Relaxed surfaces of Cu7Al (Fm-3m)

Miller indices refer to the conventional cell with roughly a = 7.3 Å. A slab's termination, or an adsorbate's site, needn't be the most stable one. Unless it was free, the lattice is the bulk crystal's, which may come from another functional.

A (111) slab with S added as an adsorbate (Al2Cu14S), relaxed in RPBE with the first 8 atoms held:
17
Lattice="5.2331 0 0 -2.6165 4.532 0 0 0 20.5492" pbc="T T F"
Cu 1.309 0.756 5.85
Cu 3.924 0.756 5.85
Cu 2.617 3.021 5.85
Cu 0 3.021 5.854
Cu 0 1.511 7.956
Al 2.617 1.511 7.956
Cu -1.308 3.777 7.956
Cu 1.308 3.777 7.956
Cu 2.608 4.527 10.043
Cu -1.302 2.27 10.125
Cu 1.309 2.278 10.084
Cu 0.011 4.526 10.084
Cu 1.314 0.758 12.084
Cu 3.957 0.828 12.225
Cu 2.695 3.013 12.225
Al 0.003 3.023 12.309
S 1.4 3.83 13.921

A (111) slab with S added as an adsorbate (Al2Cu14S), relaxed in RPBE with the first 8 atoms held:
17
Lattice="5.2331 0 0 -2.6165 4.532 0 0 0 20.5492" pbc="T T F"
Cu 1.309 0.756 5.838
Cu 3.924 0.756 5.838
Al 0 3.021 5.755
Cu 2.617 3.021 5.838
Cu 0 0 7.956
Cu 2.617 0 7.956
Cu -1.308 2.266 7.956
Cu 1.308 2.266 7.956
Cu 0.009 1.512 10.068
Al 2.626 1.505 10.085
Cu -1.307 3.776 10.141
Cu 1.312 3.768 10.068
Cu 3.933 0.75 12.141
Cu 1.308 0.718 12.235
Cu -0.039 3.043 12.238
Cu 2.648 3.039 12.235
S 1.3 2.27 13.849

A (111) slab with S added as an adsorbate (Al2Cu14S), relaxed in RPBE with the first 8 atoms held:
17
Lattice="5.2331 0 0 -2.6165 4.532 0 0 0 20.5492" pbc="T T F"
Cu 1.309 0.756 5.85
Cu 3.924 0.756 5.85
Cu 2.617 3.021 5.85
Cu 0 3.021 5.854
Cu 0 1.511 7.956
Al 2.617 1.511 7.956
Cu -1.308 3.777 7.956
Cu 1.308 3.777 7.956
Cu -1.3 2.273 10.091
Cu 1.301 2.27 10.084
Cu -2.606 4.526 10.078
Cu -0.002 4.522 10.091
Cu 3.92 0.758 12.112
Cu 1.321 0.726 12.234
Cu 2.648 3.025 12.234
Al -0.053 3.052 12.324
S 1.316 2.262 13.949
